Relaxed structures from a DFT study of an O vacancy near the interface of Hf0.5Zr0.5O2/SiO2 on Si(001)

They can include metastable forms and reference structures, such as a clean host or a free molecule. Learned potentials proposed many of the starting structures, and made any amorphous part.

A periodic cell (H4Hf17O129Si122Zr16), relaxed in r2SCAN:
288
Lattice="10.8885 0 0 0 10.8885 0 1.0861 -0.355 38.0228" pbc="T T T"
O 2.874 2.737 0.144
O 8.37 8.16 0.196
Si 4.054 3.864 0.288
Si 9.537 9.292 0.272
Si 1.604 1.751 0.421
Si 2.041 7.043 0.379
Si 4.128 9.398 0.411
Si 7.26 7.009 0.497
Si 7.538 1.823 0.56
Si 9.211 3.603 0.604
Si 2.849 0.064 1.608
Si 0.287 8.15 1.557
Si 8.525 0.045 1.702
Si 5.703 2.797 1.654
Si 3.064 5.469 1.731
Si 5.67 8.217 1.734
Si 8.344 5.41 1.802
Si 0.126 2.789 1.862
Si 4.298 1.391 2.973
Si 9.82 6.808 3.01
Si 1.566 9.544 3.006
Si 7.072 9.595 3.039
Si 1.591 4.174 3.081
Si 4.381 6.824 3.126
Si 9.81 1.316 3.198
Si 6.955 4.125 3.159
Si 5.662 0.043 4.381
Si 2.958 2.75 4.38
Si 8.375 2.726 4.445
Si 2.949 8.204 4.391
Si 8.434 8.186 4.371
Si 0.284 -0.036 4.494
Si 0.247 5.504 4.454
Si 5.675 5.485 4.538
Si 1.634 1.385 5.794
Si 7.008 1.38 5.786
Si 4.279 4.097 5.806
Si 9.761 4.106 5.784
Si 1.601 6.863 5.791
Si 7.088 6.854 5.809
Si 9.763 9.515 5.801
Si 4.319 9.559 5.769
Si 8.388 0.012 7.121
Si 0.241 2.741 7.141
Si 5.663 2.745 7.145
Si 2.938 5.485 7.144
Si 5.691 8.206 7.146
Si 2.98 0.031 7.166
Si 8.42 5.466 7.171
Si 0.233 8.175 7.17
Si 4.34 1.395 8.533
Si 9.742 1.374 8.486
Si 1.588 4.129 8.502
Si 7.025 4.098 8.507
Si 4.322 6.823 8.502
Si 9.771 6.823 8.547
Si 1.597 9.543 8.509
Si 7.054 9.562 8.515
Si 11.081 -0.008 9.842
Si 5.718 0.039 9.88
Si 8.372 2.72 9.863
Si 2.979 2.797 9.85
Si 5.673 5.459 9.875
Si 11.122 5.455 9.897
Si 2.975 8.192 9.868
Si 8.393 8.191 9.891
Si 1.585 1.393 11.09
Si 9.706 4.096 11.211
Si 1.608 6.833 11.232
Si 7.013 6.828 11.239
Si 4.376 9.549 11.21
Si 7.05 1.373 11.301
Si 4.341 4.118 11.288
Si 9.73 9.55 11.283
Si 2.988 0.096 12.419
Si 11.082 2.667 12.452
Si 2.986 5.526 12.621
Si 8.36 5.471 12.595
Si 5.701 8.195 12.646
Si 11.132 8.184 12.596
Si 8.351 -0.026 12.713
Si 5.7 2.741 12.676
Si 1.551 4.052 13.731
Si 1.689 9.618 13.767
Si 4.301 1.322 13.95
Si 9.804 1.337 13.95
Si 9.754 6.825 13.952
Si 7.032 4.132 14.054
Si 4.273 6.932 14.063
Si 7.021 9.494 14.172
Si 2.645 2.526 15.086
Si 10.959 5.193 15.095
Si 0.577 0.194 15.187
Si 8.748 2.979 15.217
Si 3.297 8.784 15.244
Si 5.864 5.78 15.334
Si 5.114 10.411 15.263
Si 8.257 7.858 15.476
O 1.588 1.4 15.631
O 9.868 4.093 15.705
O 7.077 6.776 15.789
H 0.866 5.823 16.172
O 3.077 3.336 16.427
O 8.195 2.203 16.547
O 11.219 10.259 16.589
H 5.391 -0.043 16.663
O 5.111 5.436 16.74
O 2.506 8.658 16.71
O 8.928 8.122 16.96
Si 1.301 9.37 17.561
O 6.491 3.593 17.898
Si 7.866 2.747 18.037
Si 2.6 3.391 17.973
O 10.039 5.931 17.986
O 1.076 3.989 18.081
Si 5.315 4.675 18.142
Si 9.796 7.521 18.204
O 11.237 8.256 18.247
O 9.234 3.496 18.532
O 2.68 1.91 18.591
Si 10.514 4.518 18.649
O 3.833 4.222 18.655
O 1.986 10.268 18.72
O 7.435 1.549 19.007
O 5.933 5.602 19.318
Si 2.077 0.77 19.55
O 9.004 7.749 19.631
O 0.571 1.275 19.914
O 6.648 10.111 19.997
O 10.753 4.787 20.218
Si 7.524 0.577 20.282
O 9.121 0.274 20.443
Si 6.38 5.231 20.832
O 2.942 0.602 20.9
Si 10.383 1.041 21.071
O 7.835 4.593 21.095
Si 9.209 8.025 21.222
Hf 6.001 8.834 21.331
O 5.301 4.179 21.476
O 6.365 6.705 21.529
O 10.403 8.981 21.539
O 7.086 1.233 21.683
O 3.275 5.768 21.703
Zr 9.74 4.496 21.831
O 10.028 2.431 21.903
O 4.149 8.256 21.934
O 7.873 8.619 22.045
O 9.351 6.634 22.102
O 2.863 3.156 22.199
Si 3.905 4.374 22.236
O 1.555 7.688 22.179
O 11.018 0.296 22.367
Si 3.025 7.191 22.41
O 5.407 10.301 22.605
Hf 3.155 1.06 22.814
Zr 0.684 9.233 23.136
O 11.312 4.813 23.176
O 2.571 9.983 23.307
Zr 7.599 6.666 23.368
Hf 6.585 0.876 23.576
O 4.905 1.971 23.608
O 1.593 1.828 23.769
O 3.849 4.6 23.897
O 6.473 5.038 23.862
Hf 10.43 1.562 23.973
O 8.412 1.992 24.035
O 8.867 4.888 23.964
O 3.344 7.202 24.083
O 5.881 7.633 24.093
Hf 1.851 3.837 24.216
Zr 4.438 9.212 24.154
O 11.476 7.834 24.707
Zr 10.43 6.028 24.797
O 10.607 10.646 24.787
O 8.723 7.469 24.854
O 6.25 10.168 24.927
Hf 5.041 5.946 25.029
O 3.718 0.348 25.089
Zr 7.521 3.634 25.073
O 10.98 3.09 25.297
O 1.397 5.479 25.512
O 6.581 1.697 25.587
Zr 4.541 2.236 25.782
O 2.692 3.024 25.959
O 5.59 4.047 25.971
Hf 2.155 7.324 26.05
O 3.704 8.773 26.067
O 6.693 6.296 26.384
O 3.772 6.041 26.565
O 8.62 9.74 26.598
O 9.783 6.001 26.677
Zr 6.822 -0.248 26.818
Hf 10.517 10.456 26.834
O 1.44 0.793 26.903
Hf 8.297 7.584 26.866
O 1.25 9.126 26.91
Zr 3.015 10.485 26.938
O 7.981 3.762 26.986
O 9.905 1.479 27.117
Hf 0.902 2.731 27.204
O 4.697 0.893 27.4
O 6.497 8.821 27.663
Zr 6.479 4.942 27.96
O 1.9 6.879 28.08
O 9.947 7.911 28.143
O 7.267 1.136 28.257
O 10.374 3.932 28.27
O 2.207 3.773 28.396
Hf 8.857 2.523 28.47
O 4.873 3.665 28.479
Zr 3.348 5.471 28.558
O 8.014 6.171 28.62
Hf 9.951 5.866 28.855
O 5.182 6.424 28.941
O 2.815 9.677 28.898
O 10.592 10.324 28.933
Zr 0.842 8.509 29.027
Zr 5.57 1.872 29.272
O 0.867 1.855 29.391
O 7.253 3.443 29.492
Hf 5.719 8.365 29.499
O 5.37 10.518 29.762
O 3.668 1.509 29.953
O 11.158 6.916 30.19
Hf 2.285 2.944 30.268
O 9.249 1.9 30.366
O 2.884 5.09 30.467
O 7.301 8.156 30.497
Hf 3.528 10.377 30.587
Zr 10.823 0.483 30.656
O 9.467 4.717 30.779
O 1.03 9.4 30.932
O 4.378 8.539 31.028
O 5.74 2.58 31.325
Zr 7.838 3.179 31.513
O 1.875 0.955 31.694
O 0.931 3.703 31.667
Si 10.466 4.533 32.012
O 9.332 7.935 32.078
Si 7.754 8.152 32.065
O 3.39 3.387 32.194
O 7.133 4.889 32.234
Hf 11.247 7.928 32.201
O 9.744 -0.037 32.295
O 2.376 7.178 32.335
Zr 2.329 5.151 32.503
O 7.656 1.516 32.614
Si 4.755 2.651 32.619
O 7.378 9.654 32.626
O 11.147 5.821 32.718
O 3.1 9.911 32.764
Si 8.29 0.082 33.011
O 4.212 1.156 32.987
Si 6.787 6.244 33.045
O 5.178 6.522 33.041
Si 2.686 0.555 33.069
O 9.701 3.589 33.132
Hf 3.922 8.049 33.089
O 5.383 3.372 33.931
O 11.304 8.745 34.016
O 1.886 0.822 34.411
O 2.587 5.275 34.452
O 7.368 6.028 34.556
O 8.247 0.083 34.651
Si 9.972 3.471 34.795
O 3.371 7.721 34.964
O 11.504 2.931 35.136
O 8.764 2.555 35.314
O 3.468 2.579 35.433
O 9.71 4.954 35.357
O 9.365 7.555 35.354
Si 1.941 1.994 35.539
Si 5.097 2.846 35.459
Si 2.493 6.479 35.54
Si 10.869 8.181 35.457
Si 7.798 1.28 35.634
O 6.188 1.617 35.59
Si 8.608 6.145 35.572
O 11.855 6.949 35.812
O 5.442 3.841 36.707
O 10.949 9.251 36.707
O 1.851 1.311 37.006
O 2.915 5.886 36.994
O 8.16 0.839 37.137
O 7.958 6.036 37.056
H 5.854 9.614 37.218
H 10.786 3.671 37.298
O 4.141 7.895 37.966

A periodic cell (H4Hf17O129Si122Zr16), relaxed in r2SCAN:
288
Lattice="10.8885 0 0 0 10.8885 0 1.0861 -0.355 38.0228" pbc="T T T"
O 2.866 2.726 0.141
O 8.354 8.134 0.199
Si 4.044 3.854 0.287
Si 9.515 9.271 0.272
Si 1.604 1.729 0.417
Si 2.041 7.04 0.368
Si 4.128 9.393 0.414
Si 7.242 6.983 0.486
Si 7.532 1.798 0.562
Si 9.206 3.579 0.6
Si 0.278 8.135 1.546
Si 2.848 0.052 1.613
Si 5.696 2.782 1.647
Si 8.516 0.024 1.709
Si 3.054 5.461 1.727
Si 5.663 8.197 1.733
Si 8.336 5.389 1.792
Si 0.122 2.767 1.857
Si 4.294 1.38 2.975
Si 9.812 6.791 3.001
Si 1.558 9.527 3.001
Si 7.062 9.576 3.04
Si 1.582 4.159 3.075
Si 4.372 6.808 3.126
Si 9.805 1.298 3.198
Si 6.95 4.107 3.153
Si 5.654 0.028 4.382
Si 2.951 2.739 4.378
Si 8.369 2.71 4.443
Si 0.238 5.49 4.448
Si 2.941 8.19 4.39
Si 8.428 8.168 4.368
Si 5.67 5.469 4.534
Si 0.279 10.835 4.493
Si 1.628 1.372 5.791
Si 7.001 1.366 5.785
Si 4.273 4.084 5.804
Si 9.754 4.093 5.781
Si 1.592 6.848 5.788
Si 7.081 6.839 5.807
Si 4.31 9.546 5.767
Si 9.756 9.5 5.799
Si 8.382 -0.001 7.119
Si 0.235 2.728 7.138
Si 5.656 2.732 7.144
Si 2.932 5.473 7.141
Si 5.684 8.193 7.143
Si 2.973 0.02 7.165
Si 8.413 5.453 7.17
Si 0.226 8.161 7.169
Si 4.333 1.383 8.532
Si 9.736 1.363 8.485
Si 1.581 4.117 8.5
Si 7.018 4.086 8.506
Si 4.314 6.812 8.5
Si 9.764 6.811 8.546
Si 1.589 9.532 8.507
Si 7.047 9.55 8.513
Si 11.075 -0.019 9.841
Si 2.972 2.786 9.849
Si 5.712 0.028 9.879
Si 8.366 2.71 9.862
Si 5.667 5.448 9.873
Si 11.116 5.444 9.896
Si 2.968 8.182 9.866
Si 8.386 8.179 9.89
Si 1.577 1.383 11.089
Si 9.7 4.086 11.21
Si 1.602 6.823 11.231
Si 7.006 6.818 11.237
Si 4.369 9.54 11.209
Si 7.044 1.363 11.3
Si 4.334 4.108 11.287
Si 9.724 9.54 11.282
Si 2.982 0.088 12.42
Si 11.075 2.658 12.452
Si 2.98 5.518 12.621
Si 8.354 5.462 12.594
Si 5.694 8.186 12.644
Si 11.126 8.175 12.595
Si 8.346 -0.035 12.712
Si 5.694 2.732 12.675
Si 1.544 4.045 13.73
Si 1.682 9.611 13.768
Si 4.295 1.315 13.949
Si 9.797 1.329 13.951
Si 9.747 6.817 13.951
Si 7.026 4.124 14.054
Si 4.266 6.926 14.063
Si 7.014 9.486 14.17
Si 2.639 2.52 15.086
Si 10.953 5.186 15.094
Si 0.571 0.188 15.187
Si 8.741 2.972 15.218
Si 3.291 8.778 15.245
Si 5.858 5.774 15.332
Si 5.108 10.404 15.262
Si 8.252 7.852 15.476
O 1.583 1.393 15.63
O 9.861 4.087 15.705
O 7.072 6.769 15.789
H 0.858 5.817 16.172
O 3.069 3.331 16.427
O 8.19 2.2 16.551
O 11.213 10.255 16.59
H 5.387 -0.051 16.662
O 5.104 5.432 16.738
O 2.503 8.658 16.713
O 8.922 8.12 16.96
Si 1.297 9.369 17.563
O 6.488 3.594 17.9
Si 7.861 2.746 18.039
Si 2.593 3.391 17.973
O 10.03 5.932 17.99
O 1.07 3.993 18.082
Si 5.309 4.674 18.142
Si 9.79 7.523 18.206
O 11.233 8.255 18.248
O 9.229 3.494 18.535
O 2.667 1.911 18.595
O 3.828 4.219 18.655
Si 10.508 4.519 18.65
O 1.977 10.268 18.724
O 7.429 1.552 19.013
O 5.926 5.606 19.315
Si 2.065 0.771 19.554
O 9.001 7.759 19.633
O 11.446 1.273 19.918
O 6.632 10.119 20.008
O 10.747 4.788 20.22
Si 7.511 0.584 20.291
O 9.106 0.279 20.46
Si 6.37 5.238 20.831
O 2.93 0.608 20.905
Si 10.372 1.047 21.079
O 7.826 4.6 21.097
Si 9.202 8.034 21.225
Hf 5.987 8.842 21.344
O 5.288 4.189 21.473
O 6.355 6.713 21.527
O 10.392 8.99 21.552
O 7.068 1.244 21.689
O 3.262 5.781 21.707
Zr 9.732 4.503 21.832
O 10.021 2.439 21.908
O 4.133 8.267 21.936
O 7.863 8.625 22.047
O 9.343 6.64 22.1
O 2.856 3.165 22.201
Si 3.895 4.387 22.235
O 1.54 7.695 22.197
O 11.01 0.306 22.377
Si 3.012 7.203 22.419
O 5.388 10.313 22.616
Hf 3.149 1.068 22.817
Zr 0.674 9.246 23.15
O 11.306 4.82 23.179
O 2.564 9.994 23.318
Zr 7.59 6.672 23.365
Hf 6.574 0.884 23.582
O 4.893 1.976 23.624
O 1.588 1.838 23.773
O 3.839 4.616 23.895
O 6.461 5.046 23.851
Hf 10.426 1.571 23.982
O 8.405 1.996 24.039
O 8.86 4.898 23.964
O 3.335 7.218 24.093
O 5.872 7.645 24.088
Hf 1.848 3.846 24.219
Zr 4.424 9.225 24.171
O 11.472 7.849 24.724
O 10.61 -0.231 24.798
Zr 10.429 6.039 24.791
O 8.728 7.485 24.839
O 6.243 10.174 24.932
Hf 5.032 5.956 25.023
O 3.707 0.351 25.115
Zr 7.514 3.643 25.066
O 10.98 3.101 25.303
O 1.392 5.49 25.518
O 6.575 1.7 25.595
Zr 4.534 2.233 25.803
O 2.691 3.036 25.962
O 5.585 4.055 25.965
Hf 2.142 7.335 26.07
O 3.698 8.78 26.09
O 6.702 6.292 26.354
O 3.765 6.056 26.568
O 8.618 9.764 26.595
O 9.778 6.008 26.671
Zr 6.813 -0.237 26.819
Hf 8.293 7.598 26.843
Hf 10.518 10.465 26.848
O 1.446 0.805 26.913
O 1.248 9.134 26.934
O 7.99 3.764 26.973
Zr 3.008 10.486 26.971
O 9.921 1.493 27.129
Hf 0.903 2.742 27.208
O 4.709 0.878 27.411
O 6.511 8.796 27.623
Zr 6.478 4.931 27.931
O 1.883 6.885 28.112
O 9.939 7.926 28.128
O 7.276 1.145 28.256
O 10.377 3.941 28.286
O 2.22 3.774 28.399
Hf 8.863 2.522 28.485
O 4.881 3.633 28.454
Zr 3.338 5.481 28.556
O 7.995 6.192 28.604
Hf 9.926 5.876 28.84
O 5.199 6.393 28.917
O 10.586 10.343 28.942
O 2.743 9.715 28.956
Zr 11.69 8.522 29.066
Zr 5.593 1.886 29.271
O 0.9 1.863 29.42
O 7.258 3.482 29.477
Hf 5.785 8.314 29.461
O 5.405 10.453 29.718
O 3.71 1.488 29.957
O 11.065 6.925 30.219
Hf 2.334 2.945 30.273
O 9.245 1.901 30.362
O 2.925 5.078 30.465
O 7.383 8.192 30.473
Hf 3.606 10.347 30.589
Zr 10.854 0.51 30.674
O 9.461 4.723 30.815
O 4.396 8.44 30.943
O 11.767 9.362 30.991
O 5.766 2.558 31.325
Zr 7.822 3.327 31.513
O 1.957 0.845 31.692
O 0.959 3.698 31.654
Si 10.499 4.518 32.021
Si 7.688 8.447 32.04
O 3.411 3.358 32.196
O 6.988 5.004 32.185
Hf 11.145 7.885 32.243
O 9.162 7.915 32.326
O 7.452 10.015 32.346
O 9.864 0.167 32.405
O 2.44 7.186 32.377
Zr 2.378 5.168 32.517
Si 4.773 2.617 32.618
O 7.745 1.755 32.722
O 11.174 5.816 32.716
O 3.243 9.822 32.768
O 6.448 7.684 32.868
Si 8.371 0.301 33.005
O 4.261 1.115 32.991
Hf 4.137 7.963 33.022
Si 2.756 0.457 33.078
O 9.726 3.613 33.153
Si 6.253 5.98 33.279
O 5.401 3.338 33.938
O 11.259 8.76 34.014
O 1.941 0.745 34.409
O 2.562 5.211 34.474
O 8.217 0.093 34.624
O 7.321 5.905 34.551
Si 9.989 3.446 34.809
O 3.564 7.6 34.882
O 11.516 2.867 35.122
O 8.789 2.529 35.347
O 3.475 2.539 35.425
O 9.714 4.921 35.387
O 9.373 7.481 35.354
Si 1.955 1.936 35.524
Si 5.096 2.82 35.47
Si 2.562 6.461 35.507
Si 10.857 8.163 35.452
Si 7.8 1.269 35.65
O 6.191 1.604 35.623
Si 8.57 6.088 35.553
O 1.062 7.013 35.769
O 5.428 3.835 36.705
O 10.908 9.23 36.704
O 1.862 1.266 36.998
O 2.947 5.886 36.978
O 7.927 6.016 37.049
O 8.164 0.796 37.142
H 5.859 9.613 37.226
H 10.789 3.637 37.295
O 4.13 7.903 37.962

A periodic cell (H4Hf17O129Si122Zr16, charge +1, net moment 1 μB), relaxed in r2SCAN:
288
Lattice="10.8885 0 0 0 10.8885 0 1.0861 -0.355 38.0228" pbc="T T T"
O 2.915 2.714 0.139
O 8.415 8.143 0.225
Si 4.087 3.848 0.29
Si 9.564 9.299 0.307
Si 2.07 7.047 0.373
Si 4.174 9.375 0.417
Si 1.668 1.707 0.453
Si 7.577 1.816 0.603
Si 9.265 3.578 0.642
Si 7.333 6.979 0.59
Si 2.913 0.038 1.637
Si 0.328 8.152 1.57
Si 8.553 0.035 1.741
Si 5.739 2.797 1.672
Si 3.091 5.462 1.721
Si 5.704 8.195 1.756
Si 0.181 2.755 1.882
Si 8.423 5.384 1.868
Si 4.347 1.382 2.995
Si 9.883 6.806 3.047
Si 1.612 9.532 3.027
Si 1.633 4.161 3.089
Si 4.409 6.802 3.137
Si 7.103 9.578 3.064
Si 9.852 1.3 3.225
Si 6.996 4.108 3.188
Si 5.701 0.032 4.405
Si 2.998 2.741 4.394
Si 2.988 8.187 4.409
Si 8.473 8.174 4.392
Si 8.415 2.709 4.469
Si 0.301 5.491 4.477
Si 0.326 10.836 4.516
Si 5.709 5.473 4.554
Si 1.671 1.379 5.808
Si 7.047 1.367 5.809
Si 4.316 4.086 5.822
Si 9.799 4.099 5.799
Si 7.121 6.845 5.824
Si 1.645 6.85 5.815
Si 4.353 9.549 5.784
Si 9.8 9.504 5.82
Si 8.426 0.002 7.139
Si 3.013 0.023 7.179
Si 0.276 2.733 7.154
Si 5.698 2.735 7.159
Si 2.979 5.474 7.163
Si 8.453 5.457 7.183
Si 0.268 8.163 7.185
Si 5.725 8.198 7.16
Si 4.371 1.388 8.544
Si 9.776 1.369 8.5
Si 1.62 4.122 8.515
Si 7.056 4.091 8.518
Si 4.356 6.817 8.517
Si 1.627 9.537 8.52
Si 7.086 9.555 8.528
Si 9.801 6.816 8.559
Si 5.748 0.034 9.889
Si 11.112 -0.015 9.854
Si 8.401 2.715 9.872
Si 3.009 2.79 9.86
Si 11.151 5.449 9.905
Si 5.705 5.452 9.886
Si 3.004 8.187 9.877
Si 8.423 8.185 9.901
Si 1.613 1.389 11.099
Si 9.732 4.094 11.216
Si 1.634 6.83 11.238
Si 7.041 6.827 11.246
Si 4.402 9.549 11.216
Si 7.077 1.369 11.308
Si 4.368 4.113 11.296
Si 9.757 9.546 11.292
Si 3.016 0.094 12.428
Si 11.104 2.664 12.453
Si 3.01 5.522 12.624
Si 8.388 5.472 12.598
Si 5.723 8.195 12.647
Si 11.157 8.18 12.604
Si 8.375 -0.028 12.719
Si 5.726 2.737 12.682
Si 1.569 4.052 13.729
Si 1.711 9.618 13.771
Si 4.326 1.322 13.96
Si 9.825 1.34 13.952
Si 9.775 6.827 13.96
Si 7.055 4.137 14.051
Si 4.291 6.937 14.061
Si 7.036 9.496 14.173
Si 2.66 2.525 15.081
Si 10.982 5.194 15.098
Si 0.596 0.197 15.184
Si 8.769 2.989 15.21
Si 5.882 5.785 15.323
Si 3.315 8.783 15.251
Si 5.133 10.409 15.273
Si 8.266 7.862 15.47
O 1.609 1.398 15.64
O 9.892 4.094 15.719
O 7.093 6.776 15.799
H 0.89 5.821 16.177
O 3.079 3.351 16.42
O 8.197 2.22 16.54
O 11.227 10.257 16.585
H 5.414 -0.049 16.674
O 5.112 5.438 16.724
O 2.518 8.655 16.718
O 8.93 8.144 16.959
Si 1.306 9.367 17.552
O 6.483 3.602 17.913
Si 7.86 2.76 18.022
Si 2.594 3.406 17.958
O 10.028 5.943 17.977
O 1.069 3.999 18.082
Si 5.302 4.685 18.126
Si 9.796 7.535 18.193
O 11.24 8.261 18.254
O 9.221 3.508 18.544
O 2.672 1.925 18.58
Si 10.504 4.53 18.629
O 3.822 4.237 18.652
O 1.98 10.271 18.72
O 7.436 1.552 18.986
O 5.91 5.621 19.307
Si 2.056 0.785 19.521
O 9 7.757 19.626
O 11.435 1.292 19.884
O 6.626 10.127 19.983
O 10.735 4.809 20.206
Si 7.506 0.591 20.261
O 9.098 0.282 20.455
Si 6.331 5.244 20.819
O 2.911 0.628 20.885
Si 10.368 1.06 21.046
O 7.79 4.627 21.118
Si 9.178 8.037 21.213
Hf 5.96 8.848 21.299
O 5.256 4.191 21.467
O 6.297 6.714 21.53
O 10.346 9.015 21.564
O 7.053 1.258 21.657
O 3.235 5.794 21.71
Zr 9.71 4.518 21.796
O 10.003 2.448 21.887
O 4.111 8.282 21.954
O 7.823 8.613 22.022
O 9.327 6.651 22.105
O 2.81 3.188 22.194
Si 3.865 4.397 22.228
O 1.512 7.713 22.183
O 11.03 0.333 22.344
Si 2.982 7.216 22.414
O 5.388 10.308 22.586
Hf 3.101 1.085 22.784
Zr 11.539 9.269 23.127
O 11.267 4.84 23.167
Zr 7.546 6.663 23.331
O 2.545 10.012 23.305
Hf 6.55 0.9 23.536
O 4.859 1.98 23.583
O 1.56 1.862 23.774
Hf 10.398 1.599 23.938
O 3.814 4.614 23.896
O 6.42 5.042 23.87
O 8.375 2.021 24.021
O 8.821 4.91 23.959
O 3.294 7.224 24.091
O 5.84 7.639 24.102
Zr 4.405 9.231 24.139
Hf 1.81 3.869 24.201
O 11.428 7.873 24.709
O 10.572 -0.207 24.762
Zr 10.388 6.061 24.759
O 8.678 7.501 24.81
O 6.21 10.198 24.904
Hf 4.994 5.968 25.03
O 3.677 0.372 25.102
Zr 7.49 3.659 25.061
O 10.941 3.116 25.286
O 1.342 5.513 25.506
O 6.541 1.723 25.565
Zr 4.492 2.258 25.738
O 2.655 3.061 25.949
O 5.549 4.069 26.005
Hf 2.095 7.362 26.047
O 3.66 8.804 26.07
O 6.658 6.315 26.375
O 9.711 6.026 26.648
O 3.713 6.095 26.568
O 8.58 9.796 26.558
Zr 6.791 -0.183 26.772
Hf 8.253 7.63 26.795
Hf 10.487 10.483 26.794
O 1.405 0.824 26.89
O 1.217 9.161 26.911
Zr 2.983 10.519 26.937
O 7.955 3.785 26.982
O 9.881 1.505 27.109
Hf 0.875 2.762 27.179
O 4.662 0.949 27.393
O 6.471 8.845 27.59
Zr 6.444 4.958 27.943
O 1.782 6.888 28.102
O 9.902 7.964 28.069
O 7.234 1.176 28.244
O 10.346 3.962 28.263
Hf 8.836 2.546 28.45
O 2.194 3.787 28.379
O 4.835 3.719 28.537
Zr 3.292 5.509 28.541
O 7.958 6.23 28.632
Hf 9.884 5.902 28.794
O 5.157 6.45 28.91
O 2.711 9.732 28.928
O 10.565 10.367 28.912
Zr 11.643 8.549 29.026
Zr 5.545 1.924 29.25
O 0.861 1.882 29.418
Hf 5.741 8.366 29.399
O 7.239 3.483 29.478
O 5.357 10.485 29.699
O 3.669 1.523 29.968
O 10.873 7.027 30.245
Hf 2.29 2.994 30.261
O 9.21 1.895 30.36
O 2.761 5.188 30.426
O 7.34 8.355 30.49
Zr 10.828 0.495 30.636
Hf 3.551 10.386 30.561
O 9.468 4.653 30.811
O 4.364 8.459 30.899
O 11.759 9.379 30.957
O 5.791 2.557 31.33
Zr 7.865 3.193 31.475
O 1.879 0.874 31.705
O 0.961 3.683 31.686
Si 10.495 4.485 32.028
O 3.458 3.477 32.11
Si 7.402 8.427 32.073
O 9.677 -0.137 32.227
O 7.181 4.965 32.224
Hf 11.152 7.901 32.215
O 2.178 7.359 32.426
Zr 2.35 5.262 32.505
Si 4.756 2.667 32.597
O 8.584 7.375 32.577
O 7.761 1.645 32.708
O 11.087 5.841 32.686
O 3.19 9.837 32.707
O 7.257 9.886 32.66
O 6.224 7.435 32.819
O 4.201 1.166 32.932
Hf 4.041 7.95 32.935
Si 8.333 0.192 33.056
Si 2.722 0.468 33.06
Si 7.416 6.233 33.116
O 9.761 3.59 33.2
O 5.394 3.361 33.92
O 10.982 8.837 33.947
O 1.969 0.677 34.439
O 2.549 5.207 34.459
O 7.617 5.887 34.645
O 8.358 0.112 34.679
Si 10.086 3.411 34.85
O 3.767 7.466 34.815
O 11.582 2.791 35.139
O 3.526 2.486 35.419
O 8.827 2.573 35.381
Si 5.141 2.813 35.453
O 9.944 4.895 35.467
Si 2.651 6.462 35.482
O 9.497 7.458 35.513
Si 10.906 8.265 35.46
O 6.258 1.608 35.566
Si 2.018 1.87 35.558
O 1.239 7.23 35.609
Si 7.864 1.292 35.681
Si 8.814 6.033 35.744
O 5.468 3.816 36.695
O 10.962 9.292 36.731
O 1.93 1.21 37.028
O 2.919 5.903 36.975
O 8.197 0.826 37.174
O 8.073 5.913 37.162
H 5.907 9.6 37.231
H 10.849 3.627 37.335
O 4.174 7.89 37.937
